Relaxed structures: Pm-3m PbTiO3(100) on Cmcm InBr(010)

5 cells of PbTiO3(100) on 4 of InBr(010), with [02-1] along [100]; the film is strained by +3.3% and +2.4% in the plane and −1.8% along its normal. The learned potential PET-MAD placed the film on the substrate, for up to three pairs of terminations. DFT then relaxed up to 6 Å on each side of the interface, with the rest of the substrate held and the rest of the film rigid, and the same atoms of each slab alone.

The interface (32 Br, 32 In, 75 O, 25 Pb and 25 Ti atoms), relaxed in r2SCAN+rVV10:
189
Lattice="8.9983 0 0 0 9.0797 0 0 0 56" pbc="T T F"
In 0.002 3.402 7.105
In 4.501 3.402 7.105
In 0.002 7.942 7.105
In 4.501 7.942 7.105
Br 2.249 1.142 7.693
Br 6.748 1.142 7.693
Br 2.249 5.682 7.693
Br 6.748 5.682 7.693
Br 0 3.412 10.096
Br 4.5 3.412 10.096
Br 0 7.952 10.096
Br 4.5 7.952 10.096
In 2.25 1.138 10.676
In 6.75 1.138 10.676
In 2.25 5.678 10.676
In 6.75 5.678 10.676
In 2.25 3.405 13.248
In 6.749 3.405 13.248
In 2.25 7.945 13.248
In 6.749 7.945 13.248
Br 0 1.135 13.842
Br 4.499 1.135 13.842
Br 0 5.675 13.842
Br 4.499 5.675 13.842
Br 2.25 3.405 16.233
Br 6.749 3.405 16.233
Br 2.25 7.945 16.233
Br 6.749 7.945 16.233
In 0 1.135 16.827
In 4.499 1.135 16.827
In 0 5.675 16.827
In 4.499 5.675 16.827
In 0 3.405 19.356
In 4.499 3.405 19.356
In 0 7.945 19.356
In 4.499 7.945 19.356
Br 2.25 1.135 19.95
Br 6.749 1.135 19.95
Br 2.25 5.675 19.95
Br 6.749 5.675 19.95
Br 0 3.405 22.341
Br 4.499 3.405 22.341
Br 0 7.945 22.341
Br 4.499 7.945 22.341
In 2.25 1.135 22.935
In 6.749 1.135 22.935
In 2.25 5.675 22.935
In 6.749 5.675 22.935
In 6.795 3.324 25.43
In 2.128 3.284 25.486
In 6.736 8.013 25.456
In 2.377 8.081 25.552
Br 0.001 0.93 25.997
Br 4.508 1.377 26.007
Br 4.382 5.44 26.079
Br 0.138 5.921 26.168
Br 7.09 3.504 28.309
Br 6.424 7.806 28.308
Br 1.627 3.431 28.837
In 4.637 5.64 28.846
Br 2.848 7.919 28.85
In 8.752 5.704 28.958
In 0.268 0.542 29.507
In 4.379 2.024 29.533
O 2.239 1.063 31.353
O 4.909 0.193 31.503
O 8.531 1.971 31.51
O 5.831 2.864 31.52
Ti 1.473 3.183 31.63
O 3.185 3.799 31.642
O 6.723 5.636 31.611
O 1.288 7.475 31.639
O 7.628 8.383 31.567
Ti 3.192 8.604 31.59
Ti 6.822 1.339 31.714
O 0.509 4.703 31.705
Ti 5.028 4.973 31.697
O 4.085 6.537 31.715
Ti 8.586 6.839 31.674
Pb 5.865 7.744 33.29
Pb 7.766 4.159 33.377
Pb 2.29 5.982 33.368
O 3.103 8.422 33.447
Pb 0.576 0.515 33.482
O 6.728 1.096 33.495
Pb 4.125 2.351 33.499
O 1.389 2.785 33.473
O 4.988 4.622 33.535
O 8.481 6.501 33.511
O 4.934 0.203 35.449
O 8.549 1.993 35.442
O 3.148 3.802 35.44
O 0.465 4.708 35.421
O 4.063 6.558 35.419
O 1.334 7.46 35.427
O 2.244 1.079 35.472
Ti 6.813 1.326 35.481
O 5.861 2.901 35.488
Ti 1.411 3.141 35.455
Ti 5.026 4.979 35.462
O 6.746 5.652 35.48
Ti 8.589 6.8 35.456
O 7.662 8.381 35.465
Ti 3.223 8.586 35.454
Pb 0.467 0.263 37.364
O 6.766 1.171 37.364
Pb 4.067 2.079 37.364
O 1.367 2.987 37.364
Pb 7.666 3.895 37.364
O 4.966 4.803 37.364
Pb 2.267 5.711 37.364
O 8.566 6.619 37.364
Pb 5.866 7.527 37.364
O 3.167 8.435 37.364
O 4.966 0.263 39.292
O 2.267 1.171 39.292
Ti 6.766 1.171 39.292
O 8.566 2.079 39.292
Ti 1.367 2.987 39.292
O 5.866 2.987 39.292
O 3.167 3.895 39.292
O 0.467 4.803 39.292
Ti 4.966 4.803 39.292
O 6.766 5.711 39.292
O 4.067 6.619 39.292
Ti 8.566 6.619 39.292
O 1.367 7.527 39.292
Ti 3.167 8.435 39.292
O 7.666 8.435 39.292
Pb 0.467 0.263 41.221
O 6.766 1.171 41.221
Pb 4.067 2.079 41.221
O 1.367 2.987 41.221
Pb 7.666 3.895 41.221
O 4.966 4.803 41.221
Pb 2.267 5.711 41.221
O 8.566 6.619 41.221
Pb 5.866 7.527 41.221
O 3.167 8.435 41.221
O 4.966 0.263 43.149
O 2.267 1.171 43.149
Ti 6.766 1.171 43.149
O 8.566 2.079 43.149
Ti 1.367 2.987 43.149
O 5.866 2.987 43.149
O 3.167 3.895 43.149
O 0.467 4.803 43.149
Ti 4.966 4.803 43.149
O 6.766 5.711 43.149
O 4.067 6.619 43.149
Ti 8.566 6.619 43.149
O 1.367 7.527 43.149
Ti 3.167 8.435 43.149
O 7.666 8.435 43.149
Pb 0.728 0.156 45.021
Pb 4.327 1.972 45.021
Pb 7.926 3.788 45.021
Pb 2.527 5.604 45.021
Pb 6.127 7.42 45.021
O 6.659 1.216 45.073
O 1.26 3.032 45.073
O 4.859 4.848 45.073
O 8.459 6.664 45.073
O 3.06 8.48 45.073
O 4.872 0.35 47.029
O 2.138 1.167 47.033
O 8.472 2.166 47.029
O 5.737 2.983 47.033
O 3.073 3.982 47.029
O 0.338 4.799 47.033
O 6.672 5.798 47.029
O 3.937 6.615 47.033
O 1.273 7.614 47.029
O 7.537 8.431 47.033
Ti 6.933 1.093 47.064
Ti 1.534 2.909 47.064
Ti 5.134 4.725 47.064
Ti 8.733 6.541 47.064
Ti 3.334 8.357 47.064
Pb 0.893 0.06 48.821
Pb 4.492 1.876 48.821
Pb 8.092 3.692 48.821
Pb 2.693 5.508 48.821
Pb 6.292 7.324 48.821
O 6.642 1.241 48.892
O 1.243 3.057 48.892
O 4.842 4.873 48.892
O 8.442 6.689 48.892
O 3.043 8.504 48.892

The strained slab of Pm-3m PbTiO3(100) alone (75 O, 25 Pb and 25 Ti atoms), relaxed in r2SCAN+rVV10:
125
Lattice="8.9983 0 0 0 9.0797 0 0 0 30.72" pbc="T T F"
O 4.807 0.136 6.747
O 8.536 2.04 6.668
O 5.833 2.869 6.671
O 6.821 5.642 6.739
O 1.359 7.411 6.662
O 7.63 8.361 6.71
O 2.192 1.108 6.758
Ti 6.909 1.347 6.846
O 3.082 3.748 6.82
O 0.489 4.721 6.821
O 4.138 6.384 6.771
Ti 1.343 3.116 6.908
Ti 5.179 4.874 6.877
Ti 8.596 6.81 6.885
Ti 3.036 8.631 6.867
Pb 4.151 2.228 8.347
Pb 2.385 5.818 8.297
Pb 5.801 7.745 8.313
O 6.768 1.121 8.635
O 1.272 2.858 8.71
Pb 7.798 4.157 8.746
O 5.049 4.649 8.675
O 8.565 6.585 8.669
O 3.068 8.339 8.666
Pb 0.501 0.489 8.846
O 4.933 0.217 10.633
O 2.233 1.084 10.632
O 8.53 1.98 10.624
O 3.153 3.853 10.645
O 0.451 4.721 10.626
Ti 5.015 4.981 10.649
O 6.767 5.624 10.641
O 4.091 6.564 10.643
Ti 3.231 8.574 10.648
Ti 6.764 1.328 10.66
O 5.884 2.92 10.68
Ti 1.467 3.164 10.666
Ti 8.622 6.813 10.668
O 1.329 7.505 10.684
O 7.682 8.385 10.656
Pb 0.472 0.268 12.554
O 6.771 1.176 12.554
Pb 4.072 2.084 12.554
O 1.372 2.992 12.554
Pb 7.671 3.9 12.554
O 4.971 4.808 12.554
Pb 2.272 5.716 12.554
O 8.571 6.624 12.554
Pb 5.871 7.532 12.554
O 3.172 8.44 12.554
O 4.971 0.268 14.483
O 2.272 1.176 14.483
Ti 6.771 1.176 14.483
O 8.571 2.084 14.483
Ti 1.372 2.992 14.483
O 5.871 2.992 14.483
O 3.172 3.9 14.483
O 0.472 4.808 14.483
Ti 4.971 4.808 14.483
O 6.771 5.716 14.483
O 4.072 6.624 14.483
Ti 8.571 6.624 14.483
O 1.372 7.532 14.483
Ti 3.172 8.44 14.483
O 7.671 8.44 14.483
Pb 0.472 0.268 16.411
O 6.771 1.176 16.411
Pb 4.072 2.084 16.411
O 1.372 2.992 16.411
Pb 7.671 3.9 16.411
O 4.971 4.808 16.411
Pb 2.272 5.716 16.411
O 8.571 6.624 16.411
Pb 5.871 7.532 16.411
O 3.172 8.44 16.411
O 4.971 0.268 18.34
O 2.272 1.176 18.34
Ti 6.771 1.176 18.34
O 8.571 2.084 18.34
Ti 1.372 2.992 18.34
O 5.871 2.992 18.34
O 3.172 3.9 18.34
O 0.472 4.808 18.34
Ti 4.971 4.808 18.34
O 6.771 5.716 18.34
O 4.072 6.624 18.34
Ti 8.571 6.624 18.34
O 1.372 7.532 18.34
Ti 3.172 8.44 18.34
O 7.671 8.44 18.34
Pb 0.732 0.161 20.211
Pb 4.332 1.977 20.211
Pb 7.931 3.793 20.211
Pb 2.532 5.609 20.211
Pb 6.131 7.425 20.211
O 6.664 1.221 20.263
O 1.265 3.037 20.263
O 4.864 4.853 20.263
O 8.463 6.669 20.263
O 3.065 8.485 20.263
O 4.877 0.355 22.219
O 2.143 1.173 22.223
O 8.476 2.171 22.219
O 5.742 2.988 22.223
O 3.078 3.987 22.219
O 0.343 4.804 22.223
O 6.677 5.803 22.219
O 3.942 6.62 22.223
O 1.278 7.619 22.219
O 7.542 8.436 22.223
Ti 6.938 1.099 22.254
Ti 1.539 2.915 22.254
Ti 5.139 4.731 22.254
Ti 8.738 6.547 22.254
Ti 3.339 8.363 22.254
Pb 0.898 0.065 24.012
Pb 4.497 1.881 24.012
Pb 8.097 3.697 24.012
Pb 2.698 5.513 24.012
Pb 6.297 7.329 24.012
O 6.647 1.246 24.082
O 1.248 3.062 24.082
O 4.847 4.878 24.082
O 8.447 6.694 24.082
O 3.048 8.51 24.082

The interface (32 Br, 32 In, 75 O, 25 Pb and 25 Ti atoms), relaxed in r2SCAN+rVV10:
189
Lattice="8.9983 0 0 0 9.0797 0 0 0 56" pbc="T T F"
In 0.002 3.402 6.955
In 4.501 3.402 6.955
In 0.002 7.942 6.955
In 4.501 7.942 6.955
Br 2.249 1.142 7.543
Br 6.748 1.142 7.543
Br 2.249 5.682 7.543
Br 6.748 5.682 7.543
Br 0 3.412 9.946
Br 4.5 3.412 9.946
Br 0 7.952 9.946
Br 4.5 7.952 9.946
In 2.25 1.138 10.526
In 6.75 1.138 10.526
In 2.25 5.678 10.526
In 6.75 5.678 10.526
In 2.25 3.405 13.098
In 6.749 3.405 13.098
In 2.25 7.945 13.098
In 6.749 7.945 13.098
Br 0 1.135 13.692
Br 4.499 1.135 13.692
Br 0 5.675 13.692
Br 4.499 5.675 13.692
Br 2.25 3.405 16.083
Br 6.749 3.405 16.083
Br 2.25 7.945 16.083
Br 6.749 7.945 16.083
In 0 1.135 16.677
In 4.499 1.135 16.677
In 0 5.675 16.677
In 4.499 5.675 16.677
In 0 3.405 19.206
In 4.499 3.405 19.206
In 0 7.945 19.206
In 4.499 7.945 19.206
Br 2.25 1.135 19.8
Br 6.749 1.135 19.8
Br 2.25 5.675 19.8
Br 6.749 5.675 19.8
Br 0 3.405 22.191
Br 4.499 3.405 22.191
Br 0 7.945 22.191
Br 4.499 7.945 22.191
In 2.25 1.135 22.785
In 6.749 1.135 22.785
In 2.25 5.675 22.785
In 6.749 5.675 22.785
In 6.656 3.336 25.323
In 2.364 3.403 25.338
In 2.309 7.935 25.365
In 6.686 8.052 25.353
Br 8.851 5.585 25.825
Br 4.385 1.06 25.937
Br 0.133 1.232 25.874
Br 4.636 5.742 25.915
Br 2.108 7.646 28.339
Br 6.671 3.088 28.388
Br 2.341 3.699 28.359
Br 6.915 8.271 28.373
In 8.653 5.732 28.694
In 0.41 1.186 28.767
In 4.462 5.626 28.931
In 4.727 1.107 29.512
O 5.633 1.628 31.602
Pb 7.901 0.095 31.741
Pb 2.334 1.995 31.735
O 0.014 3.449 31.728
Pb 6.51 3.789 31.688
O 3.474 5.304 31.701
O 7.102 7.073 31.739
O 1.655 8.923 31.731
Pb 0.992 5.601 31.777
Pb 4.397 7.426 31.825
O 3.586 0.723 33.454
Ti 5.312 1.369 33.509
O 4.552 3.376 33.52
Ti 3.602 4.914 33.543
Ti 1.68 8.586 33.547
O 0.937 1.6 33.626
O 7.185 2.546 33.605
Ti 8.943 3.159 33.606
O 1.774 4.335 33.611
O 8.093 5.187 33.598
O 5.315 6.147 33.584
Ti 7.151 6.741 33.559
O 2.7 7.06 33.578
O 8.918 7.932 33.621
O 6.308 8.89 33.587
O 5.377 1.601 35.504
O -0.001 3.43 35.543
O 3.583 5.221 35.522
O 7.139 7.057 35.533
O 1.818 8.882 35.526
Pb 7.95 0.316 35.558
Pb 2.616 2.125 35.583
Pb 6.224 3.956 35.586
Pb 0.877 5.78 35.585
Pb 4.415 7.587 35.563
O 3.566 0.586 37.451
O 0.866 1.494 37.451
Ti 5.365 1.494 37.451
O 7.165 2.402 37.451
O 4.465 3.31 37.451
Ti 8.965 3.31 37.451
O 1.766 4.218 37.451
Ti 3.566 5.126 37.451
O 8.065 5.126 37.451
O 5.365 6.034 37.451
O 2.666 6.942 37.451
Ti 7.165 6.942 37.451
O 8.965 7.85 37.451
Ti 1.766 8.758 37.451
O 6.265 8.758 37.451
Pb 8.065 0.586 39.38
O 5.365 1.494 39.38
Pb 2.666 2.402 39.38
O 8.965 3.31 39.38
Pb 6.265 4.218 39.38
O 3.566 5.126 39.38
Pb 0.866 6.034 39.38
O 7.165 6.942 39.38
Pb 4.465 7.85 39.38
O 1.766 8.758 39.38
O 3.566 0.586 41.308
O 0.866 1.494 41.308
Ti 5.365 1.494 41.308
O 7.165 2.402 41.308
O 4.465 3.31 41.308
Ti 8.965 3.31 41.308
O 1.766 4.218 41.308
Ti 3.566 5.126 41.308
O 8.065 5.126 41.308
O 5.365 6.034 41.308
O 2.666 6.942 41.308
Ti 7.165 6.942 41.308
O 8.965 7.85 41.308
Ti 1.766 8.758 41.308
O 6.265 8.758 41.308
Pb 8.065 0.586 43.237
O 5.365 1.494 43.237
Pb 2.666 2.402 43.237
O 8.965 3.31 43.237
Pb 6.265 4.218 43.237
O 3.566 5.126 43.237
Pb 0.866 6.034 43.237
O 7.165 6.942 43.237
Pb 4.465 7.85 43.237
O 1.766 8.758 43.237
O 3.636 0.564 45.145
O 0.925 1.446 45.139
Ti 5.208 1.557 45.128
O 7.235 2.379 45.145
O 4.524 3.262 45.139
Ti 8.807 3.373 45.128
O 1.836 4.195 45.145
O 8.124 5.078 45.139
Ti 3.408 5.189 45.128
O 5.436 6.011 45.145
O 2.725 6.894 45.139
Ti 7.008 7.005 45.128
O 0.037 7.827 45.145
O 6.324 8.71 45.139
Ti 1.609 8.821 45.128
O 5.46 1.449 47.109
O 0.061 3.265 47.109
O 3.661 5.081 47.109
O 7.26 6.897 47.109
O 1.861 8.713 47.109
Pb 7.854 0.688 47.264
Pb 2.455 2.504 47.264
Pb 6.054 4.32 47.264
Pb 0.655 6.136 47.264
Pb 4.255 7.952 47.264
Ti 5.206 1.561 48.902
Ti 8.805 3.377 48.902
Ti 3.406 5.193 48.902
Ti 7.005 7.009 48.902
Ti 1.606 8.825 48.902
O 3.659 0.568 49.034
O 0.946 1.435 49.025
O 7.258 2.384 49.034
O 4.545 3.251 49.025
O 1.859 4.2 49.034
O 8.144 5.067 49.025
O 5.458 6.016 49.034
O 2.745 6.882 49.025
O 0.059 7.832 49.034
O 6.345 8.698 49.025

The strained slab of Pm-3m PbTiO3(100) alone (75 O, 25 Pb and 25 Ti atoms), relaxed in r2SCAN+rVV10:
125
Lattice="8.9983 0 0 0 9.0797 0 0 0 30.72" pbc="T T F"
O 5.338 1.368 6.699
O 8.985 3.166 6.7
O 3.573 4.986 6.699
O 7.112 6.822 6.698
O 1.695 8.647 6.698
Pb 8.231 1.053 6.758
Pb 2.792 2.873 6.763
Pb 6.344 4.7 6.761
Pb 0.96 6.522 6.758
Pb 4.612 8.328 6.756
Ti 5.425 1.676 8.525
Ti 0.014 3.495 8.524
O 7.994 5.033 8.545
Ti 3.602 5.308 8.528
O 2.584 6.85 8.541
Ti 7.203 7.119 8.53
Ti 1.819 8.936 8.529
O 3.579 0.461 8.554
O 0.792 1.395 8.577
O 7.191 2.283 8.556
O 4.398 3.212 8.567
O 1.793 4.097 8.564
O 5.38 5.905 8.571
O 8.971 7.718 8.563
O 6.182 8.662 8.562
O 5.34 1.389 10.517
O 8.942 3.211 10.517
O 3.541 5.026 10.517
O 7.139 6.835 10.518
O 1.739 8.648 10.517
Pb 8.152 0.869 10.567
Pb 2.747 2.681 10.565
Pb 6.336 4.495 10.57
Pb 0.936 6.311 10.575
Pb 4.547 8.131 10.572
O 3.569 0.594 12.441
O 0.869 1.502 12.441
Ti 5.368 1.502 12.441
O 7.168 2.41 12.441
O 4.469 3.318 12.441
Ti 8.968 3.318 12.441
O 1.769 4.226 12.441
Ti 3.569 5.134 12.441
O 8.068 5.134 12.441
O 5.368 6.042 12.441
O 2.669 6.95 12.441
Ti 7.168 6.95 12.441
O 8.968 7.858 12.441
Ti 1.769 8.766 12.441
O 6.268 8.766 12.441
Pb 8.068 0.594 14.369
O 5.368 1.502 14.369
Pb 2.669 2.41 14.369
O 8.968 3.318 14.369
Pb 6.268 4.226 14.369
O 3.569 5.134 14.369
Pb 0.869 6.042 14.369
O 7.168 6.95 14.369
Pb 4.469 7.858 14.369
O 1.769 8.766 14.369
O 3.569 0.594 16.298
O 0.869 1.502 16.298
Ti 5.368 1.502 16.298
O 7.168 2.41 16.298
O 4.469 3.318 16.298
Ti 8.968 3.318 16.298
O 1.769 4.226 16.298
Ti 3.569 5.134 16.298
O 8.068 5.134 16.298
O 5.368 6.042 16.298
O 2.669 6.95 16.298
Ti 7.168 6.95 16.298
O 8.968 7.858 16.298
Ti 1.769 8.766 16.298
O 6.268 8.766 16.298
Pb 8.068 0.594 18.226
O 5.368 1.502 18.226
Pb 2.669 2.41 18.226
O 8.968 3.318 18.226
Pb 6.268 4.226 18.226
O 3.569 5.134 18.226
Pb 0.869 6.042 18.226
O 7.168 6.95 18.226
Pb 4.469 7.858 18.226
O 1.769 8.766 18.226
O 3.639 0.571 20.135
O 0.928 1.454 20.129
Ti 5.211 1.565 20.117
O 7.238 2.387 20.135
O 4.527 3.269 20.129
Ti 8.81 3.38 20.117
O 1.839 4.203 20.135
O 8.127 5.085 20.129
Ti 3.411 5.196 20.117
O 5.439 6.019 20.135
O 2.728 6.901 20.129
Ti 7.011 7.012 20.117
O 0.04 7.835 20.135
O 6.327 8.717 20.129
Ti 1.612 8.828 20.117
O 5.463 1.456 22.099
O 0.065 3.272 22.099
O 3.664 5.088 22.099
O 7.263 6.904 22.099
O 1.864 8.72 22.099
Pb 7.857 0.696 22.254
Pb 2.458 2.512 22.254
Pb 6.057 4.328 22.254
Pb 0.658 6.144 22.254
Pb 4.258 7.96 22.254
Ti 5.209 1.569 23.891
Ti 8.808 3.385 23.891
Ti 3.409 5.201 23.891
Ti 7.008 7.017 23.891
Ti 1.609 8.833 23.891
O 3.662 0.576 24.024
O 0.949 1.442 24.014
O 7.261 2.392 24.024
O 4.548 3.258 24.014
O 1.862 4.208 24.024
O 8.147 5.074 24.014
O 5.461 6.024 24.024
O 2.748 6.89 24.014
O 0.062 7.84 24.024
O 6.348 8.706 24.014
